Relaxed structures from a DFT study of these cases:
- tetrakis(dimethylamido)hafnium adsorbed on a full inhibitor layer of trimethoxy(propyl)silane (bound by Si(nPr)(OMe)3 + H* → SiC5H13O2* + CH4O; 1.6 per nm²) on amorphous Ta2O5 with 4.7 OH per nm²
- the reaction O-H* + Hf(NMe2)4 → O-Hf(NMe2)3* + HNMe2 (Hf(NMe2)4 = tetrakis(dimethylamido)hafnium) at a full inhibitor layer of trimethoxy(propyl)silane (bound by Si(nPr)(OMe)3 + H* → SiC5H13O2* + CH4O; 1.6 per nm²) on amorphous Ta2O5 with 4.7 OH per nm²
- the reaction Hf(NMe2)4 → HfC8H24N4(H2)* (in which the surface's O-H bond parts, with what it took from the surface in brackets; Hf(NMe2)4 = tetrakis(dimethylamido)hafnium) at a full inhibitor layer of trimethoxy(propyl)silane (bound by Si(nPr)(OMe)3 + H* → SiC5H13O2* + CH4O; 1.6 per nm²) on amorphous Ta2O5 with 4.7 OH per nm²
- the reaction O-[C5H13O2Si]* + Hf(NMe2)4 → O-Hf(NMe2)3* + [C5H13O2Si]NMe2 (Hf(NMe2)4 = tetrakis(dimethylamido)hafnium) at a full inhibitor layer of trimethoxy(propyl)silane (bound by Si(nPr)(OMe)3 + H* → SiC5H13O2* + CH4O; 1.6 per nm²) on amorphous Ta2O5 with 4.7 OH per nm²
- the reaction O-H* + Hf(NMe2)4 → O-Hf(NMe2)3* + HNMe2 (Hf(NMe2)4 = tetrakis(dimethylamido)hafnium) at a full inhibitor layer of trimethoxy(propyl)silane (bound by Si(nPr)(OMe)3 + H* → SiC5H13O2* + CH4O; 1.6 per nm²), less one molecule per cell, on amorphous Ta2O5 with 4.7 OH per nm²
- the reaction O-[C5H13O2Si]* + Hf(NMe2)4 → O-Hf(NMe2)3* + [C5H13O2Si]NMe2 (Hf(NMe2)4 = tetrakis(dimethylamido)hafnium) at a full inhibitor layer of trimethoxy(propyl)silane (bound by Si(nPr)(OMe)3 + H* → SiC5H13O2* + CH4O; 1.6 per nm²), less one molecule per cell, on amorphous Ta2O5 with 4.7 OH per nm²
- the reaction Hf(NMe2)4 → HfC8H24N4(H2)* (in which the surface's O-H bond parts, with what it took from the surface in brackets; Hf(NMe2)4 = tetrakis(dimethylamido)hafnium) at a full inhibitor layer of trimethoxy(propyl)silane (bound by Si(nPr)(OMe)3 + H* → SiC5H13O2* + CH4O; 1.6 per nm²), less one molecule per cell, on amorphous Ta2O5 with 4.7 OH per nm²

They can include metastable forms and reference structures, such as a clean host or a free molecule. Learned potentials proposed many of the starting structures, and made any amorphous part.

A slab (C11H41HfN3O68SiTa24), relaxed in r2SCAN+rVV10 with the first 49 atoms held:
149
Lattice="11.1278 0 0 -0.443 11.4116 0 0 0 32.5" pbc="T T F"
H 3.724 9.519 6
H 2.882 7.387 6.176
O 2.842 9.295 6.318
O 2.924 6.495 6.567
H 0.595 9.244 6.573
H 1.854 0.684 7.546
O 0.745 9.534 7.479
H 6.773 5.905 7.679
O 9.882 7.999 7.74
O 7.698 6.181 7.752
O 4.599 10.291 7.785
O 2.536 0.328 8.125
O 4.84 5.154 8.054
Ta 2.679 9.712 8.248
Ta 3.183 6.081 8.387
O 7.596 0.341 8.471
O 9.711 10.951 8.577
H 5.228 4.593 8.747
O 1.61 5.16 8.701
O 10.525 2.332 8.774
O 10.202 5.142 8.752
Ta 9.133 6.652 8.841
O 3.209 7.957 8.753
Ta 5.841 0.005 9.033
O 1.934 2.64 8.963
Ta 10.502 9.309 9.037
O 4.866 1.625 9.154
Ta 9.224 1.087 9.33
Ta 0.371 3.85 9.551
O 7.918 2.576 9.663
O 1.227 9.525 9.707
Ta 3.028 1.444 9.814
O 8.508 8.423 9.819
O 3.427 10.754 9.916
O -0.254 7.551 10.129
O 3.652 5.793 10.381
O 8.093 5.995 10.474
O 5.946 4.169 10.618
O 5.814 10.594 10.649
Ta 7.89 4.029 10.814
O 9.86 3.814 10.904
O 9.649 0.663 11.041
O 5.704 8.032 10.97
O 10.435 9.963 11.014
O 1.763 1.004 11.234
O 3.557 2.826 11.165
O 1.224 3.877 11.188
Ta 7.494 7.897 11.373
O 2.809 8.551 11.393
Ta 4.316 4.603 11.558
Ta 0.803 8.429 11.56
Ta 4.373 9.516 11.572
Ta -0.229 11.395 12.243
O 1.302 6.817 12.522
O 7.671 9.405 12.477
O 3.795 11.189 12.509
O -0.042 2.015 12.575
O 8.009 3.549 12.595
Ta 1.949 2.708 12.714
O 10.216 8.075 12.687
O 0.997 9.979 12.725
Ta 10.049 3.613 12.946
O 5.403 5.426 12.912
O 2.92 4.634 12.981
O 9.988 5.44 12.999
O 7.704 6.812 12.998
O 4.864 8.961 13.297
O 3.568 2.305 13.677
O 9.674 11.031 13.687
O 1.651 0.861 13.761
O 0.778 3.926 13.799
O 7.272 0.188 14.132
Ta 3.521 0.381 14.08
Ta 1.726 5.829 14.107
Ta 9.636 7.058 14.096
Ta 8.087 10.195 14.185
Ta 6.548 5.85 14.329
O 3.027 7.154 14.591
O 9.427 3.127 14.736
O 0.136 6.686 14.944
O 8.666 8.501 14.961
O 3.053 10.064 14.98
O 8.406 5.661 15.138
Ta 4.191 8.535 15.093
O 5.691 7.121 15.269
O 4.943 0.853 15.35
O 6.397 4.26 15.38
O 6.105 9.683 15.552
H 0.506 2.387 15.819
Ta 8.186 3.778 15.947
O 2.029 5 15.866
Ta 6.641 0.424 16.014
H 0.306 11.182 16.009
O 8.186 10.944 16.19
H 2.733 1.364 16.277
H 6.45 9.186 16.308
H 9.354 0.128 16.404
O 7.474 2.076 16.45
H 4.239 3.291 16.728
C 0.945 2.439 16.819
C 1.928 1.287 17.021
O 4.062 8.447 16.991
C 0.81 11.338 16.968
H 1.522 10.52 17.097
Si 1.625 4.144 17.162
H 4.572 4.932 17.298
H 0.805 7.985 17.256
H 0.108 2.299 17.52
C 4.217 3.945 17.604
O 8.973 4.292 17.564
H 9.913 4.589 17.683
O 5.69 11.309 17.732
H 0.062 11.265 17.764
H 2.452 1.407 17.974
O 0.434 4.928 18.032
O 2.91 4.048 18.174
C 0.476 8.135 18.286
H -0.131 9.048 18.326
H 4.889 3.534 18.361
H 5.173 10.718 18.351
H -0.175 7.292 18.541
H 6.263 7.321 18.527
Hf 3.602 8.304 18.873
H 6.189 5.612 18.954
N 1.612 8.219 19.185
C 6.004 6.625 19.335
H 2.548 11.086 19.372
C 0.433 4.833 19.458
H 4.377 0.713 19.732
N 4.34 10.042 19.747
H 0.412 3.789 19.787
H 10.665 5.334 19.828
N 4.626 6.806 19.757
H 1.321 5.317 19.865
C 3.449 11.172 19.985
H 6.708 6.799 20.163
H 4.274 4.827 20.412
H 6.163 9.253 20.446
H 6.075 11.019 20.465
C 1.221 8.412 20.567
C 5.498 10.099 20.629
H 0.628 9.329 20.7
C 4.236 5.861 20.779
H 0.625 7.571 20.948
H 3.138 11.224 21.038
H 3.213 6.054 21.11
H 2.105 8.505 21.216
H 4.893 5.932 21.659
H 5.201 10.074 21.686

A molecule (C7H19NO2Si), relaxed in r2SCAN+rVV10:
30
C7H19NO2Si
Si 0.58 0.09 0.167
C -2.655 0.358 1.095
C -1.81 -0.868 1.416
C -0.333 -0.536 1.667
H -3.7 0.09 0.927
H -2.626 1.075 1.919
H -2.292 0.871 0.201
H -2.228 -1.373 2.293
H -1.884 -1.584 0.59
H -0.243 0.184 2.489
H 0.2 -1.431 2.007
C 3.203 0.282 -0.31
O 2.16 -0.084 0.58
H 3.168 1.351 -0.544
H 3.138 -0.278 -1.248
H 4.155 0.058 0.172
C 0.311 2.687 0.756
O 0.231 1.651 -0.208
H -0.56 2.674 1.419
H 1.216 2.602 1.366
H 0.334 3.642 0.231
C -0.667 -0.323 -2.308
N 0.249 -0.758 -1.276
C 0.616 -2.155 -1.383
H -0.225 -0.47 -3.302
H -1.612 -0.886 -2.282
H -0.891 0.736 -2.19
H -0.257 -2.82 -1.309
H 1.317 -2.428 -0.591
H 1.103 -2.358 -2.345

A slab (C13H48HfN4O68SiTa24), relaxed in r2SCAN+rVV10 with the first 49 atoms held:
159
Lattice="11.1278 0 0 -0.443 11.4116 0 0 0 30" pbc="T T F"
H 3.724 9.519 6
H 2.882 7.387 6.176
O 2.842 9.295 6.318
O 2.924 6.495 6.567
H 0.595 9.244 6.573
H 1.854 0.684 7.546
O 0.745 9.534 7.479
H 6.773 5.905 7.679
O 9.882 7.999 7.74
O 7.698 6.181 7.752
O 4.599 10.291 7.785
O 2.536 0.328 8.125
O 4.84 5.154 8.054
Ta 2.679 9.712 8.248
Ta 3.183 6.081 8.387
O 7.596 0.341 8.471
O 9.711 10.951 8.577
H 5.228 4.593 8.747
O 1.61 5.16 8.701
O 10.525 2.332 8.774
O 10.202 5.142 8.752
Ta 9.133 6.652 8.841
O 3.209 7.957 8.753
Ta 5.841 0.005 9.033
O 1.934 2.64 8.963
Ta 10.502 9.309 9.037
O 4.866 1.625 9.154
Ta 9.224 1.087 9.33
Ta 0.371 3.85 9.551
O 7.918 2.576 9.663
O 1.227 9.525 9.707
Ta 3.028 1.444 9.814
O 8.508 8.423 9.819
O 3.427 10.754 9.916
O -0.254 7.551 10.129
O 3.652 5.793 10.381
O 8.093 5.995 10.474
O 5.946 4.169 10.618
O 5.814 10.594 10.649
Ta 7.89 4.029 10.814
O 9.86 3.814 10.904
O 9.649 0.663 11.041
O 5.704 8.032 10.97
O 10.435 9.963 11.014
O 1.763 1.004 11.234
O 3.557 2.826 11.165
O 1.224 3.877 11.188
Ta 7.494 7.897 11.373
O 2.809 8.551 11.393
Ta 0.813 8.435 11.539
Ta 4.325 4.606 11.553
Ta 4.385 9.503 11.609
Ta -0.219 11.402 12.221
O 1.257 6.768 12.425
O -0.05 2.017 12.54
O 7.697 9.359 12.506
O 3.765 11.196 12.493
O 8.009 3.504 12.585
Ta 1.945 2.704 12.711
O 10.223 8.085 12.675
O 1.004 9.989 12.714
Ta 10.046 3.587 12.949
O 9.977 5.424 12.948
O 5.367 5.47 12.919
O 2.917 4.59 12.965
O 7.686 6.787 12.992
O 4.802 8.99 13.358
O 3.553 2.269 13.676
O 9.718 11.093 13.713
O 1.603 0.873 13.773
O 0.772 3.907 13.811
Ta 1.727 5.823 14.012
Ta 9.643 7.01 14.032
O 6.647 11.334 14.024
Ta 3.455 0.346 14.057
Ta 8.209 10.175 14.24
Ta 6.484 5.939 14.346
O 3.049 7.117 14.343
O 9.418 3.162 14.739
O 0.137 6.665 14.889
O 8.69 8.459 14.935
O 2.857 10.044 14.983
O 8.359 5.667 15.133
Ta 4.004 8.542 15.155
O 5.648 7.236 15.282
O 4.837 0.771 15.383
O 6.307 4.329 15.374
Ta 6.618 0.321 15.824
O 2.115 5.12 15.83
Ta 8.085 3.778 15.883
O 5.406 9.766 16.095
O 7.915 10.763 16.076
O 7.401 2.026 16.216
H 3.184 2.409 16.472
O 3.421 8.007 16.893
H 5.794 9.316 16.878
H 1.853 0.307 16.971
H 0.709 2.588 16.968
H 7.457 7.516 16.96
Si 1.612 4.798 17.305
H 3.257 7.136 17.291
H 10.181 7.124 17.254
H 3.513 0.142 17.493
C 2.78 2.208 17.469
H 0.789 7.385 17.454
O 8.794 4.222 17.566
H 8.845 0.344 17.674
C 2.596 0.709 17.669
C 1.471 2.985 17.655
H 9.688 4.641 17.657
O 0.112 5.412 17.696
H 8.466 8.719 17.722
C -0.072 6.828 17.831
O 6.36 0.187 17.939
C 7.724 7.938 17.934
H 5.414 0.113 18.121
H 5.366 6.82 18.136
H 3.535 2.586 18.169
O 2.697 5.585 18.281
H 10.045 10.198 18.268
H 11.097 0.443 18.419
H 8.199 7.147 18.529
N 6.56 8.491 18.613
N 9.01 0.233 18.679
H 2.25 0.484 18.682
H 1.078 2.832 18.67
C 9.94 11.133 18.82
H -0.232 7.068 18.886
H 9.616 2.249 18.995
C 5.632 7.441 18.998
H 7.882 1.953 19.128
C 8.865 1.539 19.348
H 4.711 7.871 19.393
Hf 6.863 10.313 19.45
C 2.518 5.692 19.685
H 6.077 6.784 19.761
H 5.422 1.459 19.91
H 10.151 10.953 19.873
H 1.564 5.262 20.01
H 2.532 6.747 19.972
H 3.331 5.175 20.199
H 8.886 8.082 20.293
H 8.983 1.403 20.426
H 3.956 0.666 20.511
N 5.269 10.896 20.576
C 5.042 0.764 20.662
N 8.04 9.838 21.084
C 8.944 8.713 21.182
H 9.996 9.026 21.299
H 3.729 9.774 21.493
H 5.344 9.045 21.573
C 4.801 9.993 21.61
H 5.186 1.227 21.65
H 8.707 8.082 22.053
H 7.841 0.058 22.24
C 8.126 10.655 22.274
H 9.128 11.1 22.405
H 4.943 10.417 22.616
H 7.925 10.066 23.182

A slab (C13H48HfN4O68SiTa24), relaxed in r2SCAN+rVV10 with the first 49 atoms held:
159
Lattice="11.1278 0 0 -0.443 11.4116 0 0 0 30" pbc="T T F"
H 3.724 9.519 6
H 2.882 7.387 6.176
O 2.842 9.295 6.318
O 2.924 6.495 6.567
H 0.595 9.244 6.573
H 1.854 0.684 7.546
O 0.745 9.534 7.479
H 6.773 5.905 7.679
O 9.882 7.999 7.74
O 7.698 6.181 7.752
O 4.599 10.291 7.785
O 2.536 0.328 8.125
O 4.84 5.154 8.054
Ta 2.679 9.712 8.248
Ta 3.183 6.081 8.387
O 7.596 0.341 8.471
O 9.711 10.951 8.577
H 5.228 4.593 8.747
O 1.61 5.16 8.701
O 10.525 2.332 8.774
O 10.202 5.142 8.752
Ta 9.133 6.652 8.841
O 3.209 7.957 8.753
Ta 5.841 0.005 9.033
O 1.934 2.64 8.963
Ta 10.502 9.309 9.037
O 4.866 1.625 9.154
Ta 9.224 1.087 9.33
Ta 0.371 3.85 9.551
O 7.918 2.576 9.663
O 1.227 9.525 9.707
Ta 3.028 1.444 9.814
O 8.508 8.423 9.819
O 3.427 10.754 9.916
O -0.254 7.551 10.129
O 3.652 5.793 10.381
O 8.093 5.995 10.474
O 5.946 4.169 10.618
O 5.814 10.594 10.649
Ta 7.89 4.029 10.814
O 9.86 3.814 10.904
O 9.649 0.663 11.041
O 5.704 8.032 10.97
O 10.435 9.963 11.014
O 1.763 1.004 11.234
O 3.557 2.826 11.165
O 1.224 3.877 11.188
Ta 7.494 7.897 11.373
O 2.809 8.551 11.393
Ta 0.815 8.43 11.543
Ta 4.323 4.608 11.558
Ta 4.382 9.501 11.606
Ta -0.202 11.401 12.215
O 1.255 6.777 12.447
O 7.682 9.376 12.496
O 3.79 11.195 12.514
O -0.045 2.017 12.551
O 8.01 3.511 12.585
Ta 1.953 2.702 12.712
O 10.214 8.088 12.682
O 1.004 9.98 12.716
Ta 10.044 3.592 12.943
O 5.376 5.443 12.937
O 2.91 4.6 12.961
O 9.976 5.427 12.988
O 7.687 6.793 13.001
O 4.781 8.941 13.334
O 3.567 2.285 13.685
O 9.744 11.1 13.715
O 1.633 0.87 13.759
O 0.77 3.903 13.809
O 7.172 0.068 14.025
Ta 1.702 5.808 14.038
Ta 3.494 0.366 14.077
Ta 9.633 7.038 14.056
Ta 8.202 10.225 14.198
Ta 6.497 5.924 14.358
O 3.032 7.102 14.392
O 9.403 3.154 14.737
O 0.129 6.681 14.918
O 8.653 8.49 14.934
O 2.886 10.051 14.993
Ta 3.998 8.532 15.149
O 8.372 5.684 15.156
O 5.65 7.209 15.3
O 4.868 0.775 15.407
O 6.346 4.329 15.415
O 2.119 5.067 15.812
Ta 6.673 0.396 15.856
H 0.867 2.286 15.912
Ta 8.141 3.802 15.925
O 5.535 9.726 15.874
O 7.934 10.776 16.059
H 6.244 9.137 16.16
O 7.409 2.071 16.336
H -0.041 11.372 16.606
H 2.136 0.254 16.767
O 3.51 8.089 16.947
C 0.914 2.043 16.977
C 1.15 0.548 17.144
H 2.984 2.582 17.281
Si 1.843 4.705 17.347
H 4.675 5.089 17.323
H 0.568 7.201 17.309
H 7.872 7.884 17.302
H -0.07 2.301 17.388
H 3.211 7.276 17.387
O 8.911 4.254 17.575
H 7.916 10.122 17.64
C 1.999 2.889 17.66
H 9.862 4.5 17.7
O 0.333 5.188 17.839
H 5.082 10.722 17.784
O 5.796 11.373 17.845
H 10.108 6.725 17.93
C 0.056 6.58 18.046
H 9.962 9.163 18.011
H 6.345 8.294 18.129
H 1.128 0.263 18.201
C 7.433 8.261 18.234
C 4.267 5.246 18.326
O 2.882 5.604 18.279
N 7.959 9.612 18.545
H 2.009 2.694 18.74
H 4.808 6.063 18.805
H 4.405 4.337 18.918
C 9.4 9.564 18.861
H 2.953 10.114 18.947
H 6.774 3.164 18.963
H 7.68 7.568 19.038
H 4.076 0.334 19.083
H 0.359 6.872 19.054
H 9.76 10.573 19.062
H 9.122 2.56 19.431
H 5.481 2.154 19.627
C 3.45 10.819 19.631
H 9.57 8.946 19.741
C 6.477 2.556 19.828
Hf 6.595 10.927 19.882
N 7.418 1.483 20.066
N 4.684 10.26 20.163
C 8.769 1.968 20.284
H 3.856 8.326 20.343
H 9.461 1.133 20.435
H 2.739 11.049 20.439
H 6.401 3.226 20.697
H 7.602 8.146 21.031
C 4.385 9.077 20.95
H 8.831 2.604 21.181
H 5.297 8.618 21.339
N 7.554 10.188 21.557
C 7.885 8.811 21.85
H 3.743 9.314 21.812
H 8.964 8.674 22.032
H 8.075 0.649 22.52
C 7.922 11.024 22.689
H 7.367 8.452 22.752
H 9.006 10.994 22.883
H 7.422 10.684 23.608

A slab (C13H48HfN4O68SiTa24), relaxed in r2SCAN+rVV10 with the first 49 atoms held:
159
Lattice="11.1278 0 0 -0.443 11.4116 0 0 0 30" pbc="T T F"
H 3.724 9.519 6
H 2.882 7.387 6.176
O 2.842 9.295 6.318
O 2.924 6.495 6.567
H 0.595 9.244 6.573
H 1.854 0.684 7.546
O 0.745 9.534 7.479
H 6.773 5.905 7.679
O 9.882 7.999 7.74
O 7.698 6.181 7.752
O 4.599 10.291 7.785
O 2.536 0.328 8.125
O 4.84 5.154 8.054
Ta 2.679 9.712 8.248
Ta 3.183 6.081 8.387
O 7.596 0.341 8.471
O 9.711 10.951 8.577
H 5.228 4.593 8.747
O 1.61 5.16 8.701
O 10.525 2.332 8.774
O 10.202 5.142 8.752
Ta 9.133 6.652 8.841
O 3.209 7.957 8.753
Ta 5.841 0.005 9.033
O 1.934 2.64 8.963
Ta 10.502 9.309 9.037
O 4.866 1.625 9.154
Ta 9.224 1.087 9.33
Ta 0.371 3.85 9.551
O 7.918 2.576 9.663
O 1.227 9.525 9.707
Ta 3.028 1.444 9.814
O 8.508 8.423 9.819
O 3.427 10.754 9.916
O -0.254 7.551 10.129
O 3.652 5.793 10.381
O 8.093 5.995 10.474
O 5.946 4.169 10.618
O 5.814 10.594 10.649
Ta 7.89 4.029 10.814
O 9.86 3.814 10.904
O 9.649 0.663 11.041
O 5.704 8.032 10.97
O 10.435 9.963 11.014
O 1.763 1.004 11.234
O 3.557 2.826 11.165
O 1.224 3.877 11.188
Ta 7.494 7.897 11.373
O 2.809 8.551 11.393
Ta 0.803 8.429 11.549
Ta 4.327 4.61 11.557
Ta 4.375 9.516 11.601
Ta -0.22 11.4 12.23
O 1.243 6.771 12.436
O 7.695 9.403 12.473
O 3.784 11.189 12.534
O -0.036 2.023 12.557
O 8.011 3.522 12.589
Ta 1.958 2.704 12.704
O 10.2 8.086 12.692
O 0.981 9.974 12.731
O 5.389 5.456 12.913
Ta 10.049 3.598 12.954
O 2.92 4.597 12.962
O 9.982 5.434 12.991
O 7.694 6.818 12.997
O 4.827 8.973 13.337
O 3.572 2.281 13.68
O 9.672 11.118 13.69
O 1.632 0.857 13.761
O 0.786 3.917 13.808
Ta 1.728 5.827 14.03
Ta 3.483 0.372 14.1
Ta 9.642 7.029 14.08
Ta 8.156 10.172 14.176
Ta 6.507 5.919 14.346
O 3.078 7.098 14.314
O 6.661 11.287 14.258
O 9.423 3.145 14.737
O 0.148 6.696 14.919
O 8.655 8.493 14.959
O 2.909 10.04 14.983
O 8.373 5.669 15.134
Ta 4.049 8.528 15.117
O 5.665 7.212 15.274
O 6.321 4.336 15.396
O 4.769 0.788 15.53
H 0.902 2.421 15.656
O 2.151 5.145 15.849
Ta 8.101 3.754 15.902
Ta 6.502 0.343 16.133
O 5.423 9.659 16.135
H 0.042 0.067 16.195
O 7.353 2.046 16.241
O 7.986 10.778 16.187
H 2.372 2.026 16.519
C 1.369 2.467 16.641
O 3.365 7.913 16.835
H 5.936 9.146 16.805
H 2.96 7.035 16.868
H 8.358 10.306 16.939
Si 1.663 4.236 17.094
H 1.057 11.136 17.116
C 0.496 0.158 17.184
H 4.513 4.906 17.261
H 0.393 6.898 17.406
H 8.293 7.648 17.375
C 0.548 1.62 17.615
H 4.335 3.174 17.564
O 8.818 4.174 17.571
H 10.657 2.015 17.662
H 9.787 4.37 17.694
H 6.057 6.611 17.657
O 0.267 4.847 17.76
H 3.537 10.017 17.938
H 10.601 10.961 17.888
O 6.304 0.11 17.959
C 4.157 4.171 17.986
C 0.273 6.201 18.239
O 2.78 4.376 18.29
C 8.121 8.098 18.361
H 8.732 9 18.454
H 4.104 0.852 18.55
H 0.947 1.707 18.632
C 5.955 7.152 18.605
N 6.711 8.4 18.571
H 10.444 6.384 18.728
H 4.887 7.334 18.741
H 8.1 1.43 18.826
H 4.728 4.267 18.911
N 3.633 10.19 18.939
H 1.078 6.339 18.964
H 2.533 0.234 19.12
H 8.478 7.385 19.119
C 3.617 0.153 19.225
H 1.727 9.318 19.279
H 9.711 0.969 19.406
H 6.311 6.492 19.408
H 3.099 8.211 19.45
Hf 5.986 10.111 19.453
C 2.76 9.229 19.633
C 8.645 1 19.665
N 7.705 11.09 19.983
H 3.879 0.405 20.256
H 8.553 1.684 20.524
H 2.796 9.435 20.701
H 9.553 10.392 20.736
C 8.5 10.497 21.044
H 5.141 7.677 21.209
H 8.131 9.502 21.308
N 5.39 9.758 21.397
H 6.073 0.35 21.979
C 5.079 8.466 21.963
H 8.491 11.11 21.958
H 4.065 8.427 22.395
C 5.307 10.802 22.394
H 5.778 8.202 22.773
H 4.282 10.929 22.781
H 5.95 10.587 23.261

A slab (C5H24O68SiTa24), relaxed in r2SCAN+rVV10 with the first 49 atoms held:
122
Lattice="11.1278 0 0 -0.443 11.4116 0 0 0 27.5" pbc="T T F"
H 3.724 9.519 6
H 2.882 7.387 6.176
O 2.842 9.295 6.318
O 2.924 6.495 6.567
H 0.595 9.244 6.573
H 1.854 0.684 7.546
O 0.745 9.534 7.479
H 6.773 5.905 7.679
O 9.882 7.999 7.74
O 7.698 6.181 7.752
O 4.599 10.291 7.785
O 2.536 0.328 8.125
O 4.84 5.154 8.054
Ta 2.679 9.712 8.248
Ta 3.183 6.081 8.387
O 7.596 0.341 8.471
O 9.711 10.951 8.577
H 5.228 4.593 8.747
O 1.61 5.16 8.701
O 10.525 2.332 8.774
O 10.202 5.142 8.752
Ta 9.133 6.652 8.841
O 3.209 7.957 8.753
Ta 5.841 0.005 9.033
O 1.934 2.64 8.963
Ta 10.502 9.309 9.037
O 4.866 1.625 9.154
Ta 9.224 1.087 9.33
Ta 0.371 3.85 9.551
O 7.918 2.576 9.663
O 1.227 9.525 9.707
Ta 3.028 1.444 9.814
O 8.508 8.423 9.819
O 3.427 10.754 9.916
O -0.254 7.551 10.129
O 3.652 5.793 10.381
O 8.093 5.995 10.474
O 5.946 4.169 10.618
O 5.814 10.594 10.649
Ta 7.89 4.029 10.814
O 9.86 3.814 10.904
O 9.649 0.663 11.041
O 5.704 8.032 10.97
O 10.435 9.963 11.014
O 1.763 1.004 11.234
O 3.557 2.826 11.165
O 1.224 3.877 11.188
Ta 7.494 7.897 11.373
O 2.809 8.551 11.393
Ta 0.807 8.427 11.547
Ta 4.328 4.611 11.557
Ta 4.377 9.51 11.612
Ta -0.21 11.403 12.218
O 1.235 6.77 12.429
O 7.698 9.415 12.462
O 3.767 11.197 12.523
O -0.043 2.025 12.553
O 8.01 3.514 12.585
Ta 1.951 2.71 12.709
O 10.194 8.096 12.694
O 0.991 9.979 12.725
O 5.384 5.465 12.921
Ta 10.047 3.6 12.954
O 2.92 4.599 12.962
O 9.967 5.439 12.985
O 7.684 6.829 13.001
O 4.813 8.983 13.345
O 3.563 2.281 13.683
O 9.697 11.113 13.692
O 1.621 0.865 13.761
O 0.779 3.923 13.806
Ta 1.738 5.833 14.031
Ta 3.468 0.369 14.089
Ta 9.645 7.029 14.076
Ta 8.184 10.168 14.156
O 6.695 11.318 14.24
O 3.074 7.123 14.295
Ta 6.493 5.942 14.356
O 9.414 3.159 14.737
O 0.15 6.696 14.909
O 8.653 8.5 14.962
O 2.902 10.056 15.012
O 8.365 5.683 15.13
Ta 4.016 8.535 15.153
O 5.672 7.252 15.284
O 6.315 4.359 15.406
O 4.811 0.795 15.471
H 0.812 2.462 15.814
O 2.16 5.15 15.829
Ta 8.104 3.786 15.904
Ta 6.531 0.379 16.066
O 5.449 9.706 16.103
O 7.356 2.061 16.248
O 8.004 10.789 16.164
H 0.097 0.128 16.424
H 2.39 2.149 16.499
H 6.115 9.118 16.478
C 1.388 2.537 16.742
O 3.406 7.885 16.847
H 8.447 10.403 16.923
H 3.11 6.98 17.008
Si 1.639 4.328 17.124
H 1.201 11.191 17.193
H 4.477 4.754 17.263
C 0.65 0.203 17.365
H 0.634 6.981 17.417
O 8.831 4.194 17.56
H 9.804 4.412 17.674
O 0.203 4.954 17.68
C 0.741 1.658 17.815
O 6.328 0.159 17.958
H 10.865 2.035 18.038
C 0.155 6.316 18.138
H -0.289 10.992 18.115
H 4.28 3.257 18.197
C 4.087 4.334 18.195
H 10.233 6.595 18.232
O 2.694 4.603 18.344
H 5.47 10.827 18.4
H 1.305 1.726 18.751
H 4.61 4.785 19.038
H 0.647 6.398 19.108
